Relaxed structures from a DFT study of an adlayer of CO on Si-terminated CoSi2(111)

They can include metastable forms and reference structures, such as a clean host or a free molecule. Learned potentials proposed many of the starting structures, and made any amorphous part.

A slab (C9Co36O9Si72), relaxed in rev-vdW-DF2 with the first 54 atoms held:
126
Lattice="11.3475 0 0 -5.6737 9.8272 0 0 0 27.5" pbc="T T F"
Si 0 2.184 6
Si 3.783 2.184 6
Si 7.565 2.184 6
Si -1.891 5.46 6
Si 1.891 5.46 6
Si 5.674 5.46 6
Si -3.782 8.735 6
Si 0 8.735 6
Si 3.783 8.735 6
Co 1.891 1.092 6.772
Co 5.674 1.092 6.772
Co 9.456 1.092 6.772
Co 0 4.368 6.772
Co 3.783 4.368 6.772
Co 7.565 4.368 6.772
Co -1.891 7.643 6.772
Co 1.891 7.643 6.772
Co 5.674 7.643 6.772
Si 0 0 7.544
Si 3.783 0 7.544
Si 7.565 0 7.544
Si -1.891 3.276 7.544
Si 1.891 3.276 7.544
Si 5.674 3.276 7.544
Si -3.783 6.552 7.544
Si 0 6.552 7.544
Si 3.783 6.552 7.544
Si 1.891 1.092 9.088
Si 5.674 1.092 9.088
Si 9.456 1.092 9.088
Si 0 4.368 9.088
Si 3.783 4.368 9.088
Si 7.565 4.368 9.088
Si -1.891 7.643 9.088
Si 1.891 7.643 9.088
Si 5.674 7.643 9.088
Co 0 0 9.861
Co 3.783 0 9.861
Co 7.565 0 9.861
Co -1.891 3.276 9.861
Co 1.891 3.276 9.861
Co 5.674 3.276 9.861
Co -3.783 6.552 9.861
Co 0 6.552 9.861
Co 3.783 6.552 9.861
Si 0 2.184 10.633
Si 3.783 2.184 10.633
Si 7.565 2.184 10.633
Si -1.891 5.46 10.633
Si 1.891 5.46 10.633
Si 5.674 5.46 10.633
Si -3.782 8.735 10.633
Si 0 8.735 10.633
Si 3.783 8.735 10.633
Si -1.887 3.273 12.143
Si 1.906 3.278 12.145
Si 5.668 3.277 12.145
Si -3.779 6.551 12.137
Si 0.005 6.552 12.138
Si -5.672 9.823 12.142
Si -1.887 9.809 12.128
Si 1.897 9.822 12.142
Si 3.787 6.546 12.153
Co 3.785 2.153 13.013
Co 1.891 5.467 13.028
Co 5.68 5.467 13.03
Co 0.006 2.185 13.072
Co 7.564 2.185 13.071
Co -1.889 5.458 13.072
Co -3.783 8.73 13.062
Co 0.005 8.73 13.06
Co 3.785 8.736 13.057
Si 1.898 1.087 13.627
Si 5.67 1.087 13.626
Si 9.458 1.092 13.645
Si 0.012 4.374 13.634
Si 7.557 4.373 13.634
Si -1.89 7.646 13.624
Si 3.784 4.347 13.687
Si 1.894 7.637 13.675
Si 5.673 7.637 13.675
Si 3.781 2.118 15.27
Si 0.02 2.201 15.322
Si 7.545 2.202 15.321
Si -1.891 5.452 15.315
Si 1.91 5.465 15.278
Si 5.655 5.468 15.28
Si -3.774 8.736 15.306
Si -0.011 8.736 15.305
Si 3.783 8.752 15.299
Co 3.783 4.278 16.12
Co 1.891 7.654 16.396
Co 5.67 7.656 16.403
Co 1.888 1.063 16.481
Co 5.672 1.064 16.477
Co 9.454 1.116 16.474
Co 0.016 4.373 16.481
Co 7.548 4.375 16.481
Co -1.893 7.631 16.479
Si 7.571 0.004 16.63
Si 11.336 0.005 16.631
Si -1.893 3.299 16.645
Si 1.936 3.268 16.636
Si 5.629 3.269 16.633
Si 0.009 6.551 16.618
Si 7.552 6.552 16.619
Si 3.781 6.511 16.704
Si -1.893 9.815 16.659
C 3.779 5.101 17.947
C 1.895 7.695 18.144
C 1.855 1.097 18.22
C 5.689 1.11 18.216
C 9.444 1.111 18.215
C 0.033 4.357 18.223
C 7.519 4.363 18.223
C -1.897 7.596 18.217
C 5.661 7.695 18.15
O 3.78 4.766 19.085
O 1.899 7.704 19.306
O 5.655 7.703 19.312
O 1.837 1.108 19.381
O 5.699 1.128 19.377
O 9.439 1.109 19.376
O 0.035 4.35 19.384
O 7.511 4.359 19.383
O -1.898 7.574 19.378

A slab (C9Co36O9Si72), relaxed in rev-vdW-DF2 with the first 54 atoms held:
126
Lattice="11.3475 0 0 -5.6737 9.8272 0 0 0 27.5" pbc="T T F"
Si 0 2.184 6
Si 3.783 2.184 6
Si 7.565 2.184 6
Si -1.891 5.46 6
Si 1.891 5.46 6
Si 5.674 5.46 6
Si -3.782 8.735 6
Si 0 8.735 6
Si 3.783 8.735 6
Co 1.891 1.092 6.772
Co 5.674 1.092 6.772
Co 9.456 1.092 6.772
Co 0 4.368 6.772
Co 3.783 4.368 6.772
Co 7.565 4.368 6.772
Co -1.891 7.643 6.772
Co 1.891 7.643 6.772
Co 5.674 7.643 6.772
Si 0 0 7.544
Si 3.783 0 7.544
Si 7.565 0 7.544
Si -1.891 3.276 7.544
Si 1.891 3.276 7.544
Si 5.674 3.276 7.544
Si -3.783 6.552 7.544
Si 0 6.552 7.544
Si 3.783 6.552 7.544
Si 1.891 1.092 9.088
Si 5.674 1.092 9.088
Si 9.456 1.092 9.088
Si 0 4.368 9.088
Si 3.783 4.368 9.088
Si 7.565 4.368 9.088
Si -1.891 7.643 9.088
Si 1.891 7.643 9.088
Si 5.674 7.643 9.088
Co 0 0 9.861
Co 3.783 0 9.861
Co 7.565 0 9.861
Co -1.891 3.276 9.861
Co 1.891 3.276 9.861
Co 5.674 3.276 9.861
Co -3.783 6.552 9.861
Co 0 6.552 9.861
Co 3.783 6.552 9.861
Si 0 2.184 10.633
Si 3.783 2.184 10.633
Si 7.565 2.184 10.633
Si -1.891 5.46 10.633
Si 1.891 5.46 10.633
Si 5.674 5.46 10.633
Si -3.782 8.735 10.633
Si 0 8.735 10.633
Si 3.783 8.735 10.633
Si 11.326 0.006 12.14
Si -1.88 3.281 12.139
Si 1.882 3.29 12.148
Si 7.56 0.003 12.153
Si 5.671 3.281 12.17
Si -0.004 6.529 12.151
Si -3.782 6.561 12.155
Si 3.781 6.557 12.169
Si -1.891 9.809 12.153
Co 0 2.19 13.049
Co 3.769 2.176 12.954
Co 7.578 2.204 13.003
Co -1.894 5.447 13.024
Co 1.891 5.466 13.02
Co 5.679 5.474 13.028
Co 0.002 8.699 12.95
Co 3.77 8.746 13.04
Co -3.812 8.752 12.995
Si 1.895 1.098 13.643
Si 5.67 1.074 13.641
Si 9.449 1.105 13.659
Si 3.785 4.347 13.7
Si 0.002 4.377 13.697
Si 7.56 4.371 13.699
Si 1.878 7.644 13.719
Si -1.911 7.654 13.674
Si 5.664 7.654 13.709
Si 3.759 2.142 15.219
Si -0.017 8.664 15.202
Si 0.001 2.191 15.294
Si 7.542 2.199 15.262
Si -1.879 5.472 15.268
Si 1.915 5.464 15.266
Si 5.649 5.469 15.286
Si -3.804 8.782 15.253
Si 3.731 8.78 15.291
Co 5.658 1.031 15.942
Co 3.787 4.287 16.15
Co -1.98 7.662 16.124
Co 1.877 7.646 16.312
Co 5.638 7.683 16.348
Co 1.871 1.083 16.416
Co 9.423 1.113 16.438
Co 0 4.356 16.376
Co 7.531 4.372 16.418
Si 7.449 0.039 16.628
Si 11.32 0.025 16.613
Si 1.931 3.273 16.612
Si 9.432 3.293 16.59
Si -3.797 6.589 16.582
Si -1.831 9.819 16.597
Si 5.626 3.157 16.706
Si 3.763 6.531 16.679
Si -0.034 6.566 16.693
C 3.784 5.11 17.921
C -1.275 7.29 17.923
C 0.046 4.342 18.128
C 1.922 7.685 18.07
C 5.649 7.688 18.1
C 1.932 1.065 18.159
C 9.356 1.099 18.179
C 7.627 4.532 18.155
C 5.498 2.555 18.483
O 3.827 4.828 19.078
O -1.55 7.465 19.065
O 1.935 7.705 19.232
O 1.959 1.06 19.32
O 9.321 1.102 19.34
O 0.057 4.335 19.288
O 7.707 4.614 19.313
O 5.651 7.685 19.261
O 5.378 2.13 19.541

A slab (C11Co36O11Si72), relaxed in rev-vdW-DF2 with the first 54 atoms held:
130
Lattice="11.3475 0 0 -5.6737 9.8272 0 0 0 27.5" pbc="T T F"
Si 0 2.184 6
Si 3.783 2.184 6
Si 7.565 2.184 6
Si -1.891 5.46 6
Si 1.891 5.46 6
Si 5.674 5.46 6
Si -3.782 8.735 6
Si 0 8.735 6
Si 3.783 8.735 6
Co 1.891 1.092 6.772
Co 5.674 1.092 6.772
Co 9.456 1.092 6.772
Co 0 4.368 6.772
Co 3.783 4.368 6.772
Co 7.565 4.368 6.772
Co -1.891 7.643 6.772
Co 1.891 7.643 6.772
Co 5.674 7.643 6.772
Si 0 0 7.544
Si 3.783 0 7.544
Si 7.565 0 7.544
Si -1.891 3.276 7.544
Si 1.891 3.276 7.544
Si 5.674 3.276 7.544
Si -3.783 6.552 7.544
Si 0 6.552 7.544
Si 3.783 6.552 7.544
Si 1.891 1.092 9.088
Si 5.674 1.092 9.088
Si 9.456 1.092 9.088
Si 0 4.368 9.088
Si 3.783 4.368 9.088
Si 7.565 4.368 9.088
Si -1.891 7.643 9.088
Si 1.891 7.643 9.088
Si 5.674 7.643 9.088
Co 0 0 9.861
Co 3.783 0 9.861
Co 7.565 0 9.861
Co -1.891 3.276 9.861
Co 1.891 3.276 9.861
Co 5.674 3.276 9.861
Co -3.783 6.552 9.861
Co 0 6.552 9.861
Co 3.783 6.552 9.861
Si 0 2.184 10.633
Si 3.783 2.184 10.633
Si 7.565 2.184 10.633
Si -1.891 5.46 10.633
Si 1.891 5.46 10.633
Si 5.674 5.46 10.633
Si -3.782 8.735 10.633
Si 0 8.735 10.633
Si 3.783 8.735 10.633
Si -0.001 0.001 12.161
Si 3.782 0.007 12.164
Si 7.562 -0.001 12.172
Si 1.878 3.288 12.157
Si 5.662 3.284 12.159
Si 9.448 3.26 12.16
Si -0.006 6.546 12.173
Si -3.774 6.56 12.164
Si 3.792 6.556 12.161
Co -0.006 2.179 12.978
Co 3.771 2.2 12.971
Co 7.539 2.196 12.989
Co -1.895 5.433 12.981
Co 1.903 5.482 12.974
Co 5.686 5.468 12.995
Co -0.012 8.729 12.98
Co 3.792 8.725 12.99
Co -3.775 8.752 12.991
Si 1.882 1.109 13.709
Si 5.656 1.076 13.695
Si 9.435 1.094 13.68
Si 0.016 4.369 13.696
Si 3.776 4.383 13.688
Si 7.574 4.361 13.72
Si -1.885 7.621 13.711
Si 1.878 7.663 13.724
Si 5.685 7.661 13.713
Si -0.059 2.161 15.221
Si 3.778 2.218 15.209
Si -1.86 5.391 15.249
Si 1.882 5.525 15.231
Si 5.7 5.475 15.225
Si 3.783 8.736 15.24
Si -3.73 8.774 15.231
Si 7.489 2.17 15.253
Si -0.026 8.73 15.277
Co 5.59 1.069 16.121
Co 9.361 1.081 16.105
Co 0.046 4.365 16.148
Co -1.9 7.558 16.135
Co 3.782 4.403 16.202
Co 1.851 7.674 16.194
Co 1.879 1.143 16.263
Co 7.548 4.369 16.301
Co 5.739 7.653 16.258
Si 1.879 3.324 16.507
Si -3.733 6.542 16.539
Si 11.331 0.024 16.635
Si 5.658 3.281 16.631
Si 3.812 6.588 16.574
Si -1.901 9.819 16.65
Si 7.497 0.023 16.735
Si 9.426 3.213 16.662
Si -0.001 6.538 16.765
C 10.049 0.692 17.868
C 5.374 1.887 17.877
C -0.586 3.773 17.89
C 2.635 7.237 17.905
C -2.083 8.425 17.899
C 1.879 1.162 18.03
C 3.806 4.46 17.966
C 5.745 7.623 18.021
C 7.544 4.364 18.057
C -0.079 6.506 18.644
C 1.577 9.812 18.604
O 9.803 0.78 19.03
O 5.037 1.702 19.004
O -0.264 3.679 19.032
O -2.328 8.191 19.04
O 3.812 4.481 19.126
O 2.541 7.254 19.093
O 1.864 1.166 19.189
O 7.541 4.369 19.219
O 5.733 7.597 19.181
O 1.26 9.662 19.69
O -0.181 6.476 19.779

A slab (C11Co36O11Si72), relaxed in rev-vdW-DF2 with the first 54 atoms held:
130
Lattice="11.3475 0 0 -5.6737 9.8272 0 0 0 27.5" pbc="T T F"
Si 0 2.184 6
Si 3.783 2.184 6
Si 7.565 2.184 6
Si -1.891 5.46 6
Si 1.891 5.46 6
Si 5.674 5.46 6
Si -3.782 8.735 6
Si 0 8.735 6
Si 3.783 8.735 6
Co 1.891 1.092 6.772
Co 5.674 1.092 6.772
Co 9.456 1.092 6.772
Co 0 4.368 6.772
Co 3.783 4.368 6.772
Co 7.565 4.368 6.772
Co -1.891 7.643 6.772
Co 1.891 7.643 6.772
Co 5.674 7.643 6.772
Si 0 0 7.544
Si 3.783 0 7.544
Si 7.565 0 7.544
Si -1.891 3.276 7.544
Si 1.891 3.276 7.544
Si 5.674 3.276 7.544
Si -3.783 6.552 7.544
Si 0 6.552 7.544
Si 3.783 6.552 7.544
Si 1.891 1.092 9.088
Si 5.674 1.092 9.088
Si 9.456 1.092 9.088
Si 0 4.368 9.088
Si 3.783 4.368 9.088
Si 7.565 4.368 9.088
Si -1.891 7.643 9.088
Si 1.891 7.643 9.088
Si 5.674 7.643 9.088
Co 0 0 9.861
Co 3.783 0 9.861
Co 7.565 0 9.861
Co -1.891 3.276 9.861
Co 1.891 3.276 9.861
Co 5.674 3.276 9.861
Co -3.783 6.552 9.861
Co 0 6.552 9.861
Co 3.783 6.552 9.861
Si 0 2.184 10.633
Si 3.783 2.184 10.633
Si 7.565 2.184 10.633
Si -1.891 5.46 10.633
Si 1.891 5.46 10.633
Si 5.674 5.46 10.633
Si -3.782 8.735 10.633
Si 0 8.735 10.633
Si 3.783 8.735 10.633
Si 7.563 0.002 12.146
Si 3.798 6.558 12.147
Si 1.878 3.291 12.162
Si 5.663 3.267 12.153
Si 9.451 3.272 12.159
Si 0.004 6.55 12.163
Si -3.78 6.554 12.174
Si -1.891 9.826 12.169
Si 5.672 9.825 12.164
Co -0.014 2.184 12.989
Co 3.765 2.192 13.004
Co 7.55 2.182 12.973
Co 5.669 5.438 12.979
Co -1.879 5.452 12.97
Co 1.911 5.488 13.011
Co -3.78 8.748 13.002
Co 0.002 8.733 13.003
Co 3.78 8.739 12.993
Si 1.868 1.094 13.718
Si 5.663 1.088 13.688
Si 9.439 1.095 13.689
Si 0.01 4.384 13.706
Si 3.782 4.383 13.7
Si 7.581 4.378 13.685
Si -1.897 7.623 13.718
Si 5.681 7.626 13.69
Si 1.892 7.66 13.68
Si -0.065 2.212 15.228
Si 3.745 2.205 15.236
Si 7.514 2.207 15.2
Si 5.697 5.416 15.241
Si 3.822 8.734 15.227
Si -1.88 5.447 15.261
Si 1.886 5.533 15.278
Si -3.783 8.743 15.257
Si -0.029 8.696 15.251
Co 0.065 4.387 16.14
Co 7.602 4.352 16.124
Co 5.696 7.576 16.129
Co 5.636 1.089 16.221
Co 9.394 1.079 16.238
Co -1.858 7.595 16.157
Co 1.839 1.137 16.284
Co 3.767 4.373 16.328
Co 1.916 7.666 16.403
Si 7.519 0.009 16.49
Si 3.723 0.012 16.61
Si 1.867 3.315 16.55
Si 5.665 3.283 16.642
Si 9.435 3.293 16.64
Si 3.84 6.562 16.589
Si 5.637 9.824 16.644
Si 7.58 6.52 16.726
Si -0.027 6.51 16.824
C -0.592 3.759 17.889
C 7.002 3.791 17.885
C 5.687 8.411 17.892
C -1.73 8.467 17.863
C 5.6 1.13 17.984
C 9.359 1.111 18.003
C 1.877 1.157 18.047
C 3.742 4.362 18.079
C 2.235 7.934 18.103
C -3.537 6.401 18.587
C 0.071 6.401 18.757
O -0.242 3.587 19.014
O 7.315 3.654 19.026
O -1.397 8.293 19.006
O 5.587 1.141 19.144
O 5.755 8.143 19.052
O 1.914 1.146 19.207
O 9.354 1.112 19.162
O 3.732 4.364 19.241
O 2.477 8.101 19.229
O -3.193 6.24 19.665
O 0.376 6.106 19.816

A slab (C11Co36O11Si72), relaxed in rev-vdW-DF2 with the first 54 atoms held:
130
Lattice="11.3475 0 0 -5.6737 9.8272 0 0 0 27.5" pbc="T T F"
Si 0 2.184 6
Si 3.783 2.184 6
Si 7.565 2.184 6
Si -1.891 5.46 6
Si 1.891 5.46 6
Si 5.674 5.46 6
Si -3.782 8.735 6
Si 0 8.735 6
Si 3.783 8.735 6
Co 1.891 1.092 6.772
Co 5.674 1.092 6.772
Co 9.456 1.092 6.772
Co 0 4.368 6.772
Co 3.783 4.368 6.772
Co 7.565 4.368 6.772
Co -1.891 7.643 6.772
Co 1.891 7.643 6.772
Co 5.674 7.643 6.772
Si 0 0 7.544
Si 3.783 0 7.544
Si 7.565 0 7.544
Si -1.891 3.276 7.544
Si 1.891 3.276 7.544
Si 5.674 3.276 7.544
Si -3.783 6.552 7.544
Si 0 6.552 7.544
Si 3.783 6.552 7.544
Si 1.891 1.092 9.088
Si 5.674 1.092 9.088
Si 9.456 1.092 9.088
Si 0 4.368 9.088
Si 3.783 4.368 9.088
Si 7.565 4.368 9.088
Si -1.891 7.643 9.088
Si 1.891 7.643 9.088
Si 5.674 7.643 9.088
Co 0 0 9.861
Co 3.783 0 9.861
Co 7.565 0 9.861
Co -1.891 3.276 9.861
Co 1.891 3.276 9.861
Co 5.674 3.276 9.861
Co -3.783 6.552 9.861
Co 0 6.552 9.861
Co 3.783 6.552 9.861
Si 0 2.184 10.633
Si 3.783 2.184 10.633
Si 7.565 2.184 10.633
Si -1.891 5.46 10.633
Si 1.891 5.46 10.633
Si 5.674 5.46 10.633
Si -3.782 8.735 10.633
Si 0 8.735 10.633
Si 3.783 8.735 10.633
Si 3.769 0.012 12.161
Si 11.343 0.005 12.162
Si 1.873 3.285 12.163
Si 5.667 3.267 12.159
Si 9.446 3.276 12.164
Si -3.782 6.554 12.172
Si 0.005 6.552 12.172
Si 3.796 6.557 12.16
Si 1.883 9.817 12.158
Co -0.023 2.189 12.992
Co 3.764 2.197 12.994
Co 7.553 2.173 12.974
Co 5.674 5.436 12.988
Co -1.883 5.456 12.982
Co 1.912 5.475 12.983
Co -0.03 8.739 12.974
Co 3.784 8.738 12.978
Co -3.781 8.755 12.989
Si 1.866 1.1 13.712
Si 5.66 1.086 13.688
Si 9.44 1.083 13.708
Si 0.014 4.391 13.712
Si 3.781 4.386 13.719
Si 7.583 4.366 13.696
Si -1.907 7.627 13.727
Si 5.678 7.629 13.678
Si 1.878 7.663 13.7
Si -0.071 2.225 15.232
Si 3.746 2.213 15.225
Si 7.526 2.177 15.21
Si -0.063 8.71 15.232
Si 3.822 8.711 15.221
Si -3.792 8.752 15.238
Si 5.715 5.417 15.251
Si -1.883 5.456 15.278
Si 1.925 5.536 15.251
Co 7.618 4.323 16.12
Co 0.069 4.419 16.141
Co 5.722 7.581 16.102
Co 1.861 7.7 16.149
Co 5.63 1.088 16.206
Co -1.906 7.607 16.196
Co 9.406 1.069 16.267
Co 1.838 1.159 16.255
Co 3.783 4.369 16.299
Si 1.867 3.338 16.54
Si 1.843 9.807 16.511
Si 3.724 0.022 16.576
Si -1.888 3.284 16.649
Si 5.668 3.273 16.632
Si 5.65 9.815 16.634
Si 7.57 6.494 16.735
Si 3.844 6.572 16.663
Si 0.003 6.571 16.769
C 7.017 3.723 17.877
C -0.595 3.829 17.903
C 2.692 7.452 17.89
C 5.723 8.372 17.866
C -1.92 8.508 17.908
C 5.569 1.085 17.97
C 9.391 1.065 18.034
C 1.859 1.185 18.02
C 3.776 4.377 18.055
C -3.616 6.297 18.606
C 0.077 6.522 18.648
O 7.351 3.522 19.002
O -0.275 3.737 19.046
O 2.619 7.782 19.032
O 5.784 8.109 19.026
O 5.548 1.08 19.13
O -1.885 8.416 19.096
O 9.399 1.049 19.192
O 1.887 1.188 19.179
O 3.77 4.374 19.217
O -3.31 6.09 19.686
O 0.154 6.455 19.783

A slab (C11Co36O11Si72), relaxed in rev-vdW-DF2 with the first 54 atoms held:
130
Lattice="11.3475 0 0 -5.6737 9.8272 0 0 0 27.5" pbc="T T F"
Si 0 2.184 6
Si 3.783 2.184 6
Si 7.565 2.184 6
Si -1.891 5.46 6
Si 1.891 5.46 6
Si 5.674 5.46 6
Si -3.782 8.735 6
Si 0 8.735 6
Si 3.783 8.735 6
Co 1.891 1.092 6.772
Co 5.674 1.092 6.772
Co 9.456 1.092 6.772
Co 0 4.368 6.772
Co 3.783 4.368 6.772
Co 7.565 4.368 6.772
Co -1.891 7.643 6.772
Co 1.891 7.643 6.772
Co 5.674 7.643 6.772
Si 0 0 7.544
Si 3.783 0 7.544
Si 7.565 0 7.544
Si -1.891 3.276 7.544
Si 1.891 3.276 7.544
Si 5.674 3.276 7.544
Si -3.783 6.552 7.544
Si 0 6.552 7.544
Si 3.783 6.552 7.544
Si 1.891 1.092 9.088
Si 5.674 1.092 9.088
Si 9.456 1.092 9.088
Si 0 4.368 9.088
Si 3.783 4.368 9.088
Si 7.565 4.368 9.088
Si -1.891 7.643 9.088
Si 1.891 7.643 9.088
Si 5.674 7.643 9.088
Co 0 0 9.861
Co 3.783 0 9.861
Co 7.565 0 9.861
Co -1.891 3.276 9.861
Co 1.891 3.276 9.861
Co 5.674 3.276 9.861
Co -3.783 6.552 9.861
Co 0 6.552 9.861
Co 3.783 6.552 9.861
Si 0 2.184 10.633
Si 3.783 2.184 10.633
Si 7.565 2.184 10.633
Si -1.891 5.46 10.633
Si 1.891 5.46 10.633
Si 5.674 5.46 10.633
Si -3.782 8.735 10.633
Si 0 8.735 10.633
Si 3.783 8.735 10.633
Si 3.775 6.549 12.147
Si -3.776 6.555 12.149
Si -0.004 6.559 12.147
Si 3.788 0.004 12.17
Si -1.891 3.28 12.159
Si 1.885 3.278 12.158
Si 5.678 3.282 12.167
Si -5.67 9.821 12.166
Si 1.888 9.825 12.168
Co -0.005 2.175 12.978
Co 3.78 2.196 12.966
Co 7.572 2.181 12.981
Co -1.891 5.467 12.994
Co 1.88 5.462 12.979
Co 5.676 5.478 12.964
Co -3.778 8.725 13.029
Co 0.001 8.737 13.038
Co 3.783 8.721 13.014
Si 1.91 1.101 13.695
Si 5.663 1.119 13.716
Si 9.448 1.091 13.704
Si -0.005 4.361 13.682
Si 3.789 4.373 13.684
Si 7.551 4.368 13.686
Si -1.888 7.642 13.699
Si 1.881 7.63 13.69
Si 5.684 7.635 13.698
Si 0.001 2.152 15.207
Si 7.569 2.213 15.233
Si -1.908 5.442 15.226
Si 1.885 5.428 15.216
Si 5.675 5.456 15.227
Si 3.776 8.706 15.247
Si 3.782 2.234 15.253
Si -3.776 8.762 15.287
Si -0.001 8.799 15.288
Co 1.918 1.134 16.128
Co 3.799 4.452 16.121
Co 9.457 1.067 16.197
Co 5.665 1.192 16.152
Co -0.018 4.376 16.22
Co 7.535 4.426 16.154
Co 5.674 7.648 16.342
Co 1.881 7.612 16.358
Co -1.887 7.672 16.392
Si -0.012 6.549 16.513
Si 0.012 0.008 16.638
Si 1.896 3.26 16.631
Si 9.448 3.251 16.611
Si 3.794 6.542 16.573
Si 7.559 6.541 16.577
Si 1.885 9.816 16.623
Si 3.796 0.093 16.753
Si 5.643 3.343 16.759
C 1.119 0.893 17.892
C 6.5 0.915 17.865
C 8.352 4.089 17.896
C 2.963 4.174 17.876
C 9.486 1.014 17.968
C -0.015 4.317 17.985
C -1.855 7.454 18.127
C 1.875 7.667 18.11
C 5.659 7.672 18.094
C 3.828 0.416 18.592
C 5.634 3.606 18.657
O 1.169 1.219 19.035
O 6.523 1.298 19.001
O 8.3 4.393 19.045
O 2.997 4.549 19.007
O 9.489 0.989 19.129
O -0.02 4.316 19.145
O -1.826 7.31 19.281
O 1.857 7.712 19.269
O 5.659 7.688 19.255
O 3.87 0.788 19.674
O 5.608 4.078 19.695

A slab (C13Co36O13Si72), relaxed in rev-vdW-DF2 with the first 54 atoms held:
134
Lattice="11.3475 0 0 -5.6737 9.8272 0 0 0 27.5" pbc="T T F"
Si 0 2.184 6
Si 3.783 2.184 6
Si 7.565 2.184 6
Si -1.891 5.46 6
Si 1.891 5.46 6
Si 5.674 5.46 6
Si -3.782 8.735 6
Si 0 8.735 6
Si 3.783 8.735 6
Co 1.891 1.092 6.772
Co 5.674 1.092 6.772
Co 9.456 1.092 6.772
Co 0 4.368 6.772
Co 3.783 4.368 6.772
Co 7.565 4.368 6.772
Co -1.891 7.643 6.772
Co 1.891 7.643 6.772
Co 5.674 7.643 6.772
Si 0 0 7.544
Si 3.783 0 7.544
Si 7.565 0 7.544
Si -1.891 3.276 7.544
Si 1.891 3.276 7.544
Si 5.674 3.276 7.544
Si -3.783 6.552 7.544
Si 0 6.552 7.544
Si 3.783 6.552 7.544
Si 1.891 1.092 9.088
Si 5.674 1.092 9.088
Si 9.456 1.092 9.088
Si 0 4.368 9.088
Si 3.783 4.368 9.088
Si 7.565 4.368 9.088
Si -1.891 7.643 9.088
Si 1.891 7.643 9.088
Si 5.674 7.643 9.088
Co 0 0 9.861
Co 3.783 0 9.861
Co 7.565 0 9.861
Co -1.891 3.276 9.861
Co 1.891 3.276 9.861
Co 5.674 3.276 9.861
Co -3.783 6.552 9.861
Co 0 6.552 9.861
Co 3.783 6.552 9.861
Si 0 2.184 10.633
Si 3.783 2.184 10.633
Si 7.565 2.184 10.633
Si -1.891 5.46 10.633
Si 1.891 5.46 10.633
Si 5.674 5.46 10.633
Si -3.782 8.735 10.633
Si 0 8.735 10.633
Si 3.783 8.735 10.633
Si 7.569 0.001 12.171
Si 11.337 0.012 12.175
Si -1.885 3.277 12.168
Si 1.888 3.264 12.167
Si 5.676 3.265 12.165
Si -3.776 6.548 12.167
Si 3.771 6.545 12.166
Si -0.003 6.558 12.169
Si -1.903 9.825 12.171
Co 0 2.196 13.011
Co 3.786 2.171 12.979
Co 7.573 2.182 12.976
Co -1.882 5.47 12.987
Co 1.88 5.452 12.97
Co 5.672 5.459 12.951
Co -3.799 8.725 12.969
Co -0.005 8.746 12.954
Co 3.774 8.718 12.981
Si 1.892 1.08 13.719
Si 5.683 1.081 13.727
Si 9.459 1.073 13.716
Si -0.006 4.373 13.732
Si 3.768 4.353 13.675
Si 7.58 4.362 13.68
Si -1.887 7.672 13.717
Si 1.863 7.652 13.712
Si 5.664 7.653 13.705
Si 3.797 2.144 15.232
Si 7.585 2.168 15.223
Si 5.666 5.444 15.154
Si -1.869 5.531 15.236
Si 1.85 5.481 15.207
Si -3.803 8.759 15.235
Si 0.005 2.193 15.259
Si 3.743 8.724 15.252
Si -0.026 8.761 15.261
Co 3.788 4.358 16.129
Co 7.577 4.384 16.148
Co 1.809 7.622 16.125
Co -1.91 7.714 16.139
Co 1.919 1.049 16.176
Co 9.459 1.032 16.17
Co 5.707 1.068 16.192
Co 5.636 7.608 16.179
Co -0.008 4.442 16.299
Si 5.687 3.302 16.535
Si 3.757 6.532 16.534
Si 7.538 6.536 16.521
Si -1.884 3.288 16.58
Si 1.882 3.299 16.589
Si -5.663 9.817 16.743
Si 3.822 0.007 16.823
Si -0.066 6.665 16.808
Si 1.891 9.784 16.756
C 2.469 6.966 17.799
C -2.828 7.434 17.804
C 2.053 1.911 17.868
C 9.385 1.911 17.879
C 5.824 1.995 17.881
C 3.87 4.325 17.9
C 7.611 4.453 17.916
C 5.558 7.202 17.904
C 0.047 4.161 18.038
C 1.882 9.552 18.629
C -5.586 9.753 18.618
C -0.145 6.771 18.757
C -1.681 9.729 18.807
O 2.143 6.667 18.923
O -2.961 7.844 18.931
O 2.271 1.758 19.036
O 5.559 6.896 19.03
O 9.304 1.76 19.06
O 6.031 1.927 19.053
O 3.901 4.312 19.061
O 7.645 4.485 19.076
O 0.051 3.95 19.185
O 1.822 9.283 19.738
O -0.543 6.881 19.822
O -5.523 9.799 19.758
O -1.178 9.778 19.83
